Relaxed structures: C2/m HgCdO2(11-1) on I-42d CuGaSe2(110)

4 cells of HgCdO2(11-1) on 2 of CuGaSe2(110), with [1-10] along [1-11]; the film is strained by −1.4% and −3.8% in the plane and +4.5% along its normal. The learned potential PET-MAD placed the film on the substrate, for up to three pairs of terminations. DFT then relaxed up to 6 Å on each side of the interface, with the rest of the substrate held and the rest of the film rigid, and the same atoms of each slab alone.

The interface (32 Cd, 24 Cu, 24 Ga, 32 Hg, 64 O and 48 Se atoms), relaxed in r2SCAN+rVV10:
224
Lattice="6.7912 0 0 2.4254 12.8617 0 0 0 60.48" pbc="T T F"
Se 3.39 2.473 7.143
Se 7.999 8.904 7.143
Se 5.645 5.7 7.484
Se 3.462 12.131 7.484
Ga 3.076 0.388 8.063
Cu 5.298 3.41 8.088
Ga 7.685 6.819 8.063
Cu 3.115 9.841 8.088
Cu 2.5 3.028 9.284
Cu 7.108 9.459 9.284
Ga 6.724 0.004 9.482
Se 6.889 2.422 9.497
Se 2.306 5.522 9.493
Ga 4.541 6.434 9.482
Se 4.706 8.853 9.497
Se 6.915 11.953 9.493
Se 3.437 2.401 11.428
Cu 7.997 6.423 11.438
Se 8.046 8.832 11.428
Cu 5.814 12.854 11.438
Ga 5.724 3.226 11.452
Se 5.72 5.647 11.472
Ga 3.541 9.657 11.452
Se 3.537 12.078 11.472
Cu 0 0 13.431
Se 6.813 2.399 13.446
Ga 2.304 3.215 13.431
Se 2.343 5.639 13.416
Cu 4.608 6.431 13.431
Se 4.63 8.83 13.446
Ga 6.912 9.646 13.431
Se 6.952 12.07 13.416
Ga 3.396 0 15.409
Se 3.435 2.424 15.424
Cu 5.7 3.215 15.409
Se 5.721 5.615 15.394
Ga 1.213 6.431 15.409
Se 8.043 8.855 15.424
Cu 3.517 9.646 15.409
Se 3.538 12.045 15.394
Ga 0 0 17.387
Se 6.831 2.424 17.372
Cu 2.304 3.215 17.387
Se 2.326 5.615 17.402
Ga 4.608 6.431 17.387
Se 4.647 8.855 17.372
Cu 6.912 9.646 17.387
Se 6.934 12.045 17.402
Se 3.417 2.399 19.35
Se 8.025 8.83 19.35
Cu 3.396 0 19.365
Ga 5.7 3.215 19.365
Se 5.739 5.639 19.38
Cu 1.213 6.431 19.365
Ga 3.517 9.646 19.365
Se 3.556 12.07 19.38
Cu 0 0 21.343
Ga 2.304 3.215 21.343
Se 2.343 5.639 21.327
Cu 4.608 6.431 21.343
Ga 6.912 9.646 21.343
Se 6.952 12.07 21.327
Se 6.813 2.399 21.358
Se 4.63 8.83 21.358
Ga 3.396 0 23.321
Se 3.435 2.424 23.336
Cu 5.7 3.215 23.321
Se 5.721 5.615 23.305
Ga 1.213 6.431 23.321
Se 8.043 8.855 23.336
Cu 3.517 9.646 23.321
Se 3.538 12.045 23.305
Se 6.869 2.43 25.227
Se 4.626 8.845 25.247
Ga 0.019 0.015 25.291
Cu 2.341 3.23 25.333
Ga 4.614 6.427 25.305
Cu 6.899 9.624 25.326
Se 6.958 12.037 25.313
Se 2.318 5.634 25.355
Ga 5.766 3.2 27.235
Ga 3.413 9.638 27.193
Se 3.645 12.054 27.23
Cu 3.529 0.032 27.312
Se 3.467 2.429 27.304
Se 5.777 5.634 27.29
Cu 1.295 6.433 27.4
Se 7.926 8.841 27.36
Cu 6.441 0.116 28.684
Cu 4.146 6.492 28.742
Se 6.86 2.386 29.183
Se 4.452 8.819 29.156
Ga 6.637 9.798 29.229
Ga 2.357 3.281 29.29
Se 6.831 12.163 29.421
Se 2.127 5.659 29.52
O 3.089 2.937 31.017
O 6.744 9.47 31.11
Hg 3.509 1.084 31.773
O 3.051 9.505 31.799
Hg 6.637 7.612 31.874
O 6.577 3.105 32
Cd 4.849 4.319 32.19
Cd 1.489 4.439 32.185
Hg 3.177 7.588 32.207
Cd 4.761 10.754 32.176
Cd 8.142 10.883 32.162
Hg 6.957 1.21 32.318
O 6.537 5.843 32.728
O 3.052 12.198 32.734
O 6.342 12.219 32.741
O 3.248 5.672 32.772
O 1.573 3.88 34.406
O 4.89 3.858 34.43
O 4.675 10.305 34.4
O 7.976 10.325 34.368
Cd 6.64 5.235 35.027
Hg 8.17 8.482 35.048
Cd 2.932 11.658 35.035
Cd 6.315 11.729 35.05
Hg 1.869 2.048 35.08
Hg 5.25 2.034 35.084
Cd 3.251 5.269 35.073
Hg 4.827 8.465 35.086
O 5.608 0.202 35.741
O 1.551 6.637 35.734
O 2.174 0.212 35.751
O 4.975 6.618 35.757
O 3.297 4.61 37.245
O 6.693 4.61 37.245
O 2.812 11.041 37.245
O 6.207 11.041 37.245
Hg 3.551 2.819 37.975
Hg 6.947 2.819 37.975
Cd 1.61 6.033 37.974
Cd 5.006 6.033 37.974
Hg 3.066 9.25 37.975
Hg 6.462 9.25 37.975
Cd 4.521 12.464 37.974
Cd 7.916 12.464 37.974
O 0.408 1.026 38.7
O 3.804 1.026 38.7
O 3.319 7.457 38.7
O 6.714 7.457 38.7
O 1.569 5.573 40.206
O 4.964 5.573 40.206
O 4.479 12.004 40.206
O 7.875 12.004 40.206
Cd 0.367 0.566 40.934
Cd 3.763 0.566 40.934
Hg 1.823 3.782 40.935
Hg 5.218 3.782 40.935
Cd 3.277 6.996 40.934
Cd 6.673 6.996 40.934
Hg 4.733 10.213 40.935
Hg 8.129 10.213 40.935
O 2.075 1.989 41.66
O 5.471 1.989 41.66
O 1.59 8.42 41.66
O 4.986 8.42 41.66
O 0.325 0.105 43.166
O 3.721 0.105 43.166
O 3.236 6.536 43.166
O 6.631 6.536 43.166
Cd 2.034 1.528 43.894
Cd 5.43 1.528 43.894
Hg 3.49 4.745 43.895
Hg 6.885 4.745 43.895
Cd 1.549 7.959 43.894
Cd 4.945 7.959 43.894
Hg 3.005 11.176 43.895
Hg 6.4 11.176 43.895
O 3.743 2.952 44.62
O 7.138 2.952 44.62
O 3.257 9.383 44.62
O 6.653 9.383 44.62
O 1.992 1.069 46.126
O 5.388 1.069 46.126
O 1.507 7.499 46.126
O 4.903 7.499 46.126
Cd 3.701 2.492 46.854
Cd 7.097 2.492 46.854
Hg 1.761 5.708 46.855
Hg 5.157 5.708 46.855
Cd 3.216 8.922 46.854
Cd 6.612 8.922 46.854
Hg 4.672 12.139 46.855
Hg 8.067 12.139 46.855
O 2.014 3.915 47.58
O 5.41 3.915 47.58
O 4.925 10.346 47.58
O 8.32 10.346 47.58
O 3.669 1.931 49.089
O 7.065 1.931 49.089
O 3.184 8.362 49.089
O 6.579 8.362 49.089
Hg 0.524 0.094 49.732
Hg 3.92 0.094 49.732
Hg 3.435 6.524 49.732
Hg 6.831 6.524 49.732
Cd 1.98 3.298 49.804
Cd 5.376 3.298 49.804
Cd 4.891 9.729 49.804
Cd 8.287 9.729 49.804
O 3.686 4.694 50.386
O 7.081 4.694 50.386
O 3.2 11.125 50.386
O 6.596 11.125 50.386
O 1.972 2.838 52.129
O 5.368 2.838 52.129
O 4.883 9.269 52.129
O 8.278 9.269 52.129
Cd 3.649 4.293 52.623
Cd 7.045 4.293 52.623
Cd 3.164 10.724 52.623
Cd 6.56 10.724 52.623
Hg 2.207 0.965 52.721
Hg 5.603 0.965 52.721
Hg 1.722 7.395 52.721
Hg 5.118 7.395 52.721
O 1.939 5.535 53.295
O 5.335 5.535 53.295
O 4.849 11.965 53.295
O 8.245 11.965 53.295

The strained slab of C2/m HgCdO2(11-1) alone (32 Cd, 32 Hg and 64 O atoms), relaxed in r2SCAN+rVV10:
128
Lattice="6.7912 0 0 2.4254 12.8617 0 0 0 35.84" pbc="T T F"
O 3.358 3.07 7.024
O 6.753 3.07 7.023
O 2.868 9.501 7.023
O 6.264 9.501 7.023
Hg 3.574 1.212 7.62
Hg 6.97 1.212 7.619
Hg 3.089 7.643 7.62
Hg 6.484 7.643 7.62
Cd 1.649 4.307 7.709
Cd 5.045 4.307 7.709
Cd 4.555 10.738 7.709
Cd 7.951 10.738 7.709
O 3.327 5.761 8.206
O 6.723 5.761 8.206
O 2.837 12.192 8.206
O 6.233 12.192 8.205
O 1.614 3.9 9.943
O 5.009 3.9 9.943
O 4.521 10.33 9.942
O 7.917 10.33 9.942
Cd 3.32 5.29 10.534
Cd 6.715 5.29 10.534
Cd 2.832 11.721 10.534
Cd 6.228 11.721 10.534
Hg 1.864 2.065 10.604
Hg 5.259 2.065 10.604
Hg 4.774 8.496 10.604
Hg 8.17 8.496 10.604
O 2.113 0.22 11.248
O 5.508 0.22 11.248
O 1.63 6.651 11.248
O 5.026 6.651 11.248
O 3.285 4.664 12.752
O 6.68 4.664 12.752
O 2.8 11.095 12.752
O 6.195 11.095 12.752
Hg 3.539 2.873 13.481
Hg 6.934 2.873 13.481
Cd 1.598 6.087 13.481
Cd 4.994 6.087 13.481
Hg 3.054 9.304 13.481
Hg 6.449 9.304 13.481
Cd 4.508 12.518 13.481
Cd 7.904 12.518 13.481
O 0.396 1.079 14.207
O 3.792 1.079 14.207
O 3.307 7.51 14.207
O 6.702 7.51 14.207
O 1.556 5.627 15.712
O 4.952 5.627 15.712
O 4.467 12.058 15.712
O 7.862 12.058 15.712
Cd 0.355 0.619 16.441
Cd 3.75 0.619 16.441
Hg 1.81 3.836 16.441
Hg 5.206 3.836 16.441
Cd 3.265 7.05 16.441
Cd 6.661 7.05 16.441
Hg 4.721 10.267 16.441
Hg 8.116 10.267 16.441
O 2.063 2.043 17.167
O 5.459 2.043 17.167
O 4.974 8.473 17.167
O 8.369 8.473 17.167
O 0.313 0.159 18.672
O 3.708 0.159 18.672
O 3.223 6.59 18.672
O 6.619 6.59 18.672
Cd 2.022 1.582 19.401
Cd 5.417 1.582 19.401
Hg 3.477 4.799 19.401
Hg 6.873 4.799 19.401
Cd 1.537 8.013 19.401
Cd 4.932 8.013 19.401
Hg 2.992 11.23 19.401
Hg 6.388 11.23 19.401
O 3.73 3.006 20.127
O 7.126 3.006 20.127
O 3.245 9.436 20.127
O 6.641 9.436 20.127
O 1.98 1.122 21.632
O 5.376 1.122 21.632
O 1.495 7.553 21.632
O 4.891 7.553 21.632
Cd 3.689 2.545 22.361
Cd 7.085 2.545 22.361
Hg 1.749 5.762 22.362
Hg 5.144 5.762 22.362
Cd 3.204 8.976 22.361
Cd 6.599 8.976 22.361
Hg 4.659 12.193 22.362
Hg 8.055 12.193 22.362
O 2.002 3.969 23.087
O 5.397 3.969 23.087
O 4.912 10.399 23.087
O 8.308 10.399 23.087
O 3.657 1.985 24.596
O 7.052 1.985 24.596
O 3.171 8.416 24.596
O 6.567 8.416 24.596
Hg 0.512 0.147 25.239
Hg 3.908 0.147 25.239
Hg 3.423 6.578 25.239
Hg 6.818 6.578 25.239
Cd 1.968 3.352 25.311
Cd 5.364 3.352 25.311
Cd 4.879 9.783 25.311
Cd 8.274 9.783 25.311
O 3.673 4.748 25.892
O 7.069 4.748 25.892
O 3.188 11.179 25.892
O 6.584 11.179 25.892
O 1.96 2.892 27.636
O 5.356 2.892 27.636
O 4.871 9.322 27.636
O 8.266 9.322 27.636
Cd 3.637 4.347 28.13
Cd 7.032 4.347 28.13
Cd 3.152 10.778 28.13
Cd 6.547 10.778 28.13
Hg 2.195 1.018 28.227
Hg 5.59 1.018 28.227
Hg 1.71 7.449 28.227
Hg 5.105 7.449 28.227
O 1.927 5.588 28.801
O 5.322 5.588 28.801
O 4.837 12.019 28.801
O 8.233 12.019 28.801
